Relaxed structures: I41/a BaWO4(101) on Pna21 MgSiN2(010)

2 cells of BaWO4(101) on 3 of MgSiN2(010), with [1-1-1] along [101]; the film is strained by +4.4% and −2.6% in the plane and −0.8% along its normal. The learned potential PET-MAD placed the film on the substrate, for up to three pairs of terminations. DFT then relaxed up to 6 Å on each side of the interface, with the rest of the substrate held and the rest of the film rigid, and the same atoms of each slab alone.

The interface (16 Ba, 36 Mg, 72 N, 64 O, 36 Si and 16 W atoms), relaxed in r2SCAN+rVV10:
240
Lattice="4.9739 5.2609 0 -9.9478 5.2609 0 0 0 51.84" pbc="T T F"
N -2.08 2.103 6.626
N -7.054 7.364 6.626
N -2.08 7.364 6.626
Mg -0.058 2.171 6.783
Mg -5.032 7.432 6.783
Mg -0.058 7.432 6.783
N -9.226 5.533 7.022
N -4.252 5.533 7.022
N 0.722 5.533 7.022
Si -7.601 5.908 7.119
Si -2.627 5.908 7.119
Si 2.347 5.908 7.119
N -6.746 4.99 8.25
N -1.772 4.99 8.25
N 3.202 4.99 8.25
Mg -2.499 3.116 8.36
Mg 2.475 3.116 8.36
Si -5.016 4.886 8.421
Si -0.042 4.886 8.421
Mg -2.499 8.377 8.36
Si -5.016 10.147 8.421
N -4.597 3.203 8.603
N 0.377 3.203 8.603
N -4.597 8.464 8.603
N 0.383 0.575 9.842
N -4.591 5.836 9.842
N 0.383 5.836 9.842
Si -0.068 2.266 10.02
Si -5.042 7.527 10.02
Si -0.068 7.527 10.02
Mg -7.457 5.713 10.084
Mg -2.483 5.713 10.084
Mg 2.491 5.713 10.084
N -1.794 2.385 10.213
N -6.768 7.646 10.213
N -1.795 7.646 10.213
N -4.277 2.888 11.447
N 0.696 2.888 11.447
N -4.277 8.149 11.447
Si -2.552 3 11.642
Si 2.422 3 11.642
Mg -4.976 4.82 11.625
Mg -0.003 4.82 11.625
Si -2.552 8.261 11.642
Mg -4.976 10.081 11.625
N -7.078 4.688 11.835
N -2.104 4.688 11.835
N 2.87 4.688 11.835
N -2.104 2.057 13.055
N -7.078 7.318 13.055
N -2.104 7.318 13.055
Si -7.525 5.631 13.247
Si -2.552 5.631 13.247
Si 2.422 5.631 13.247
Mg -0.003 2.189 13.264
Mg -4.976 7.45 13.264
Mg -0.003 7.45 13.264
N -9.254 5.518 13.44
N -4.28 5.518 13.44
N 0.694 5.518 13.44
N -6.767 5.004 14.672
N -1.793 5.004 14.672
N 3.181 5.004 14.672
Mg -2.489 3.072 14.848
Mg 2.484 3.072 14.848
Mg -2.489 8.332 14.848
Si -5.038 4.891 14.864
Si -0.065 4.891 14.864
Si -5.038 10.152 14.864
N -4.591 3.204 15.057
N 0.383 3.204 15.057
N -4.591 8.464 15.057
N 0.383 0.573 16.277
N -4.591 5.834 16.277
N 0.383 5.834 16.277
Si -0.065 2.261 16.47
Mg -7.463 5.702 16.487
Mg -2.489 5.702 16.487
Mg 2.485 5.702 16.487
Si -5.038 7.521 16.47
Si -0.065 7.521 16.47
N -1.793 2.373 16.662
N -6.767 7.634 16.662
N -1.793 7.634 16.662
N -4.28 2.888 17.895
N 0.694 2.888 17.895
N -4.28 8.148 17.895
Si -2.552 3 18.087
Si 2.422 3 18.087
Mg -4.976 4.82 18.07
Mg -0.003 4.82 18.07
Si -2.552 8.261 18.087
Mg -4.976 10.081 18.07
N -7.078 4.688 18.28
N -2.104 4.688 18.28
N 2.87 4.688 18.28
N -2.104 2.057 19.5
N -7.078 7.318 19.5
N -2.104 7.318 19.5
Mg 0.005 2.177 19.708
Si -7.53 5.631 19.694
Si -2.546 5.634 19.694
Si 2.422 5.625 19.701
Mg -0.006 7.437 19.699
Mg -4.974 7.465 19.724
N -9.256 5.505 19.901
N -4.277 5.525 19.872
N 0.693 5.515 19.892
N -6.769 5.016 21.12
N -1.794 5.022 21.13
N 3.177 5.004 21.125
Mg -2.46 3.07 21.243
Mg 2.488 3.076 21.313
Si -5.042 4.892 21.276
Si -0.058 4.88 21.325
Mg -2.485 8.355 21.308
Si -5.046 10.165 21.345
N -4.592 3.194 21.484
N 0.37 3.192 21.482
N -4.589 8.47 21.543
N -4.6 5.826 22.696
N 0.404 5.792 22.745
N 0.35 0.595 22.755
Si -0.021 2.298 22.946
Mg -7.552 5.774 22.939
Mg -2.502 5.803 22.944
Si -0.033 7.447 22.881
Si -5.047 7.512 22.948
Mg 2.526 5.675 22.995
N -1.771 2.355 23.109
N -6.76 7.626 23.161
N -1.741 7.656 23.152
Si -2.675 3.387 24.075
Mg -5.319 4.554 24.142
N -4.242 2.875 24.266
N 0.72 2.986 24.32
N -4.258 8.028 24.391
Si 2.417 3.18 24.48
Si -2.594 8.399 24.473
N -7.233 4.759 24.637
N 2.996 4.742 24.745
N -2.13 4.793 24.68
Mg -0.052 4.886 24.74
Mg -4.773 10.039 24.692
O -2.189 7.668 26.04
O -7.217 7.617 26.071
Ba -1.863 1.468 26.412
O 0.403 6.239 26.501
Ba -4.454 6.379 26.462
O -4.969 3.788 27.039
O -9.619 5.12 26.981
O 0.119 3.189 27.204
W -0.724 7.452 27.158
W 1.816 2.974 27.545
O -2.068 5.402 27.484
O 2.429 4.576 27.999
O -5.27 7.978 28.453
O -2.671 2.789 28.593
W -4.679 9.672 28.621
O -0.874 7.284 28.939
W -2.169 4.455 28.969
O -8.083 7.186 28.991
O -8.01 4.236 29.288
O 4.329 5.44 29.743
O -0.618 4.418 29.848
O -3.413 5.334 29.925
Ba -6.026 5.902 30.072
Ba 1.483 5.994 30.054
Ba 0.128 2.262 31.284
Ba -2.359 7.522 31.284
O -2.605 2.861 31.464
O -5.092 8.122 31.464
O -5.267 3.87 31.788
O 2.194 3.87 31.788
O -7.5 6.138 32.249
O -0.04 6.138 32.249
W -3.665 3.786 32.559
W -6.152 9.047 32.559
O -3.1 5.462 32.838
O 4.361 5.462 32.838
O -0.678 3.642 33.56
O -3.165 8.902 33.56
W -7.581 5.321 33.836
W -0.12 5.321 33.836
O -3.744 2.968 34.146
O -6.231 8.229 34.146
O -5.979 5.239 34.61
O 1.482 5.239 34.61
O -8.642 6.243 34.933
O -1.181 6.243 34.933
Ba -1.423 1.583 35.11
Ba -3.91 6.844 35.11
Ba -5.266 3.136 36.363
Ba 2.195 3.136 36.363
O -0.537 3.735 36.543
O -3.024 8.996 36.543
O -3.2 4.745 36.867
O 4.261 4.745 36.867
O -2.946 1.752 37.329
O -5.433 7.013 37.329
W -1.597 4.661 37.638
W -4.084 9.921 37.638
O -8.493 6.337 37.917
O -1.033 6.337 37.917
O -6.071 4.516 38.639
O 1.39 4.516 38.639
W -5.513 6.195 38.915
W 1.947 6.195 38.915
O -1.676 3.843 39.225
O -4.163 9.104 39.225
O -1.424 0.853 39.689
O -3.911 6.113 39.689
O -6.574 7.117 40.012
O 0.886 7.117 40.012
Ba 0.645 2.458 40.189
Ba -1.842 7.719 40.189
Ba -3.178 4.048 41.438
Ba -5.665 9.309 41.438
O -5.897 4.588 41.659
O 1.563 4.588 41.659
O -8.617 5.666 41.954
O -1.156 5.666 41.954
O -0.94 2.709 42.499
O -3.426 7.97 42.499
W -6.994 5.559 42.691
W 0.467 5.559 42.691
O -6.473 7.259 42.936
O 0.987 7.259 42.936
O -3.909 5.404 43.805
O 3.552 5.404 43.805
W -1 1.871 44.088
W -3.487 7.132 44.088
O -6.987 4.835 44.297
O 0.474 4.835 44.297
O 0.583 1.888 44.884
O -1.904 7.149 44.884
Ba -4.782 3.315 45.049
Ba 2.679 3.315 45.049
O -2.21 2.574 45.173
O -4.697 7.835 45.173

The strained slab of I41/a BaWO4(101) alone (16 Ba, 64 O and 16 W atoms), relaxed in r2SCAN+rVV10:
96
Lattice="4.9739 5.2609 0 -9.9478 5.2609 0 0 0 32" pbc="T T F"
O -6.983 7.441 6.564
O 0.477 7.441 6.564
Ba -1.923 1.439 6.709
Ba -4.409 6.701 6.709
O 0.176 2.863 6.861
O -2.31 8.124 6.862
O -9.665 5.171 7.442
O -2.204 5.172 7.443
W 1.758 2.883 7.658
W -0.728 8.144 7.658
O -5.281 4.608 7.95
O 2.179 4.608 7.95
O -2.734 2.751 8.81
O -5.221 8.012 8.811
W -2.206 4.45 9.05
W -4.693 9.711 9.05
O 1.69 2.038 9.239
O -0.796 7.299 9.239
O -8.038 4.342 9.775
O -0.577 4.342 9.775
O -3.303 5.422 10.085
O 4.158 5.422 10.085
Ba -6.017 5.958 10.31
Ba 1.444 5.958 10.31
Ba 0.106 2.292 11.548
Ba -2.38 7.553 11.548
O -2.626 2.891 11.728
O -5.113 8.152 11.728
O -5.288 3.9 12.051
O 2.172 3.9 12.051
O -7.522 6.168 12.513
O -0.061 6.168 12.513
W -3.686 3.816 12.823
W -6.173 9.077 12.823
O -3.121 5.492 13.101
O 4.34 5.492 13.101
O -0.699 3.672 13.823
O -3.186 8.932 13.823
W -7.602 5.351 14.1
W -0.141 5.351 14.1
O -3.765 2.998 14.409
O -6.252 8.259 14.409
O -6 5.269 14.873
O 1.461 5.269 14.873
O -8.663 6.273 15.196
O -1.202 6.273 15.196
Ba -1.444 1.613 15.374
Ba -3.931 6.874 15.374
Ba -5.287 3.166 16.627
Ba 2.174 3.166 16.627
O -0.559 3.765 16.807
O -3.046 9.026 16.807
O -3.221 4.775 17.13
O 4.24 4.775 17.13
O -2.967 1.782 17.592
O -5.454 7.043 17.592
W -1.618 4.691 17.902
W -4.105 9.951 17.902
O -8.515 6.367 18.181
O -1.054 6.367 18.181
O -6.092 4.546 18.902
O 1.369 4.546 18.902
W -5.535 6.225 19.179
W 1.926 6.225 19.179
O -1.697 3.873 19.488
O -4.185 9.133 19.488
O -1.446 0.882 19.953
O -3.933 6.143 19.953
O -6.596 7.147 20.275
O 0.865 7.147 20.275
Ba 0.623 2.488 20.453
Ba -1.863 7.749 20.453
Ba -3.2 4.079 21.701
Ba -5.687 9.339 21.701
O -5.919 4.618 21.922
O 1.542 4.618 21.922
O -8.638 5.696 22.218
O -1.177 5.696 22.218
O -0.961 2.74 22.763
O -3.448 8 22.763
W -7.015 5.589 22.955
W 0.446 5.589 22.955
O -6.495 7.289 23.2
O 0.966 7.289 23.2
O -3.93 5.434 24.069
O 3.531 5.434 24.069
W -1.021 1.901 24.352
W -3.508 7.162 24.352
O -7.008 4.865 24.56
O 0.453 4.865 24.56
O 0.561 1.918 25.148
O -1.926 7.179 25.148
Ba -4.803 3.345 25.312
Ba 2.658 3.345 25.312
O -2.232 2.604 25.437
O -4.718 7.865 25.437

The interface (16 Ba, 36 Mg, 72 N, 64 O, 36 Si and 16 W atoms), relaxed in r2SCAN+rVV10:
240
Lattice="4.9739 5.2609 0 -9.9478 5.2609 0 0 0 53.76" pbc="T T F"
N -4.306 2.891 7.313
N 0.668 2.891 7.313
N -4.306 8.152 7.313
Mg -5.025 4.757 7.469
Mg -0.051 4.757 7.469
Mg -5.025 10.018 7.469
N -7.038 4.677 7.735
N -2.064 4.677 7.735
N 2.91 4.677 7.735
Si -2.768 3.144 7.793
Si 2.206 3.144 7.793
Si -2.768 8.405 7.793
N -2.09 2.048 8.917
N -7.064 7.309 8.917
N -2.09 7.309 8.917
Mg -0.035 2.175 9.085
Si -7.532 5.628 9.102
Si -2.558 5.628 9.102
Si 2.416 5.628 9.102
Mg -5.009 7.436 9.085
Mg -0.035 7.436 9.085
N -9.258 5.516 9.288
N -4.284 5.516 9.288
N 0.69 5.516 9.288
N -6.772 5.019 10.541
N -1.798 5.019 10.541
N 3.176 5.019 10.541
Mg -2.49 3.079 10.74
Mg 2.484 3.079 10.74
Si -5.041 4.893 10.721
Si -0.067 4.893 10.721
Mg -2.49 8.339 10.74
Si -5.041 10.154 10.721
N -4.601 3.203 10.915
N 0.373 3.203 10.915
N -4.601 8.464 10.915
N 0.38 0.576 12.134
N -4.593 5.836 12.134
N 0.381 5.836 12.134
Si -0.065 2.261 12.331
Mg -7.463 5.702 12.348
Mg -2.489 5.702 12.348
Mg 2.485 5.702 12.348
Si -5.038 7.521 12.331
Si -0.065 7.521 12.331
N -1.793 2.373 12.524
N -6.767 7.634 12.524
N -1.793 7.634 12.524
N -4.28 2.888 13.756
N 0.694 2.888 13.756
N -4.28 8.148 13.756
Si -2.552 3 13.949
Si 2.422 3 13.949
Mg -4.976 4.82 13.932
Mg -0.003 4.82 13.932
Si -2.552 8.261 13.949
Mg -4.976 10.081 13.932
N -7.078 4.688 14.141
N -2.104 4.688 14.141
N 2.87 4.688 14.141
N -2.104 2.057 15.361
N -7.078 7.318 15.361
N -2.104 7.318 15.361
Mg -0.003 2.189 15.571
Si -7.525 5.631 15.554
Si -2.552 5.631 15.554
Si 2.422 5.631 15.554
Mg -4.976 7.45 15.571
Mg -0.003 7.45 15.571
N -9.254 5.518 15.746
N -4.28 5.518 15.746
N 0.694 5.518 15.746
N -6.767 5.004 16.979
N -1.793 5.004 16.979
N 3.181 5.004 16.979
Mg -2.489 3.072 17.154
Mg 2.484 3.072 17.154
Si -5.038 4.891 17.171
Si -0.065 4.891 17.171
Mg -2.489 8.332 17.154
Si -5.038 10.152 17.171
N -4.591 3.204 17.364
N 0.383 3.204 17.364
N -4.591 8.464 17.364
N 0.383 0.573 18.584
N -4.591 5.834 18.584
N 0.383 5.834 18.584
Si -0.065 2.261 18.777
Mg -7.463 5.702 18.794
Mg -2.489 5.702 18.794
Mg 2.485 5.702 18.794
Si -5.038 7.521 18.777
Si -0.065 7.521 18.777
N -1.793 2.373 18.969
N -6.767 7.634 18.969
N -1.793 7.634 18.969
N -4.28 2.888 20.201
N 0.694 2.888 20.201
N -4.28 8.148 20.201
Si -2.551 3.006 20.402
Si 2.424 2.998 20.403
Mg -4.978 4.812 20.371
Mg 0.002 4.824 20.385
Si -2.55 8.256 20.403
Mg -4.993 10.065 20.364
N -7.071 4.68 20.584
N -2.098 4.69 20.602
N 2.855 4.692 20.608
N -2.121 2.076 21.825
N -7.078 7.309 21.811
N -2.121 7.315 21.827
Mg -0.014 2.166 21.955
Si -7.53 5.614 21.997
Si -2.555 5.617 22.032
Si 2.412 5.648 22.03
Mg -4.966 7.418 21.991
Mg -0.01 7.461 21.999
N -9.265 5.494 22.156
N -4.288 5.468 22.193
N 0.677 5.531 22.205
N -6.782 4.966 23.426
N -1.809 5.014 23.481
N 3.175 5.049 23.463
Mg 2.457 3.141 23.605
Si -5.055 4.885 23.644
Si -0.08 4.895 23.633
Si -5.049 10.142 23.597
Mg -2.527 3.08 23.688
N 0.407 3.211 23.749
Mg -2.527 8.302 23.677
N -4.576 8.47 23.797
N -4.587 3.188 23.866
Si -0.271 2.068 24.813
N 0.452 0.571 24.938
Si -5.288 7.402 24.932
N -4.59 5.868 24.984
Si -0.276 7.325 24.978
N 0.426 5.786 25.053
Mg -7.514 5.853 25.163
N -1.731 2.4 25.445
N -6.832 7.686 25.363
Mg -2.582 5.646 25.453
Mg 2.49 5.749 25.506
N -1.818 7.59 25.469
O -2.479 4.852 27.315
O 2.513 5.109 27.421
Ba 0.186 3.803 27.569
O -4.702 9.512 27.659
Ba -2.167 8.759 27.865
O -5.259 5.212 28.071
O 0.095 7.309 28.382
W 3.964 5.096 28.515
O -7.573 7.55 28.493
W -3.619 5.195 28.685
O -0.585 1.549 28.796
O -3.266 6.856 29.199
O -0.669 5.017 29.77
O -8.127 5.091 29.832
W -0.041 6.682 30.023
O -3.551 4.138 30.124
O 3.692 4.365 30.123
W -7.572 6.771 30.067
O 1.561 6.53 30.789
O -5.945 6.652 30.817
O -1.146 7.763 30.937
O 1.273 2.455 31.129
Ba -1.379 2.916 31.264
Ba -3.955 8.31 31.311
Ba -5.239 4.57 32.527
Ba 2.221 4.57 32.527
O -7.972 5.169 32.707
O -0.511 5.169 32.707
O -0.686 0.917 33.03
O -3.174 6.178 33.03
O -2.92 3.185 33.492
O -5.407 8.446 33.492
W -9.032 6.094 33.801
W -1.571 6.094 33.801
O 1.481 2.509 34.08
O -1.006 7.77 34.08
O -6.045 5.95 34.802
O 1.416 5.95 34.802
W -3 2.368 35.079
W -5.487 7.629 35.079
O -9.111 5.276 35.388
O -1.65 5.276 35.388
O -1.398 2.286 35.852
O -3.885 7.547 35.852
O -4.061 3.29 36.175
O -6.548 8.551 36.175
Ba -6.79 3.892 36.353
Ba 0.671 3.892 36.353
Ba -3.172 5.444 37.606
Ba 4.289 5.444 37.606
O -5.905 6.043 37.786
O 1.556 6.043 37.786
O 1.381 1.792 38.109
O -1.106 7.053 38.109
O -0.852 4.06 38.571
O -3.339 9.321 38.571
W -6.964 6.969 38.88
W 0.497 6.969 38.88
O -3.913 3.384 39.159
O -6.4 8.645 39.159
O -1.49 1.564 39.881
O -3.977 6.824 39.881
W -0.933 3.243 40.158
W -3.42 8.504 40.158
O -7.043 6.151 40.467
O 0.417 6.151 40.467
O 0.669 3.161 40.931
O -1.818 8.421 40.931
O -1.994 4.165 41.254
O -4.481 9.425 41.254
Ba -4.723 4.766 41.432
Ba 2.738 4.766 41.432
Ba -8.546 6.357 42.68
Ba -1.085 6.357 42.68
O -1.317 1.636 42.901
O -3.804 6.897 42.901
O -4.036 2.714 43.196
O -6.523 7.974 43.196
O -6.307 5.018 43.742
O 1.154 5.018 43.742
W -2.413 2.607 43.934
W -4.9 7.867 43.934
O -1.893 4.306 44.179
O -4.38 9.567 44.179
O 0.672 2.451 45.047
O -1.815 7.712 45.047
W -6.367 4.179 45.33
W 1.094 4.179 45.33
O -2.406 1.883 45.539
O -4.893 7.143 45.539
O -4.784 4.197 46.127
O 2.676 4.197 46.127
Ba -0.201 0.363 46.291
Ba -2.688 5.624 46.291
O -7.577 4.882 46.416
O -0.117 4.882 46.416
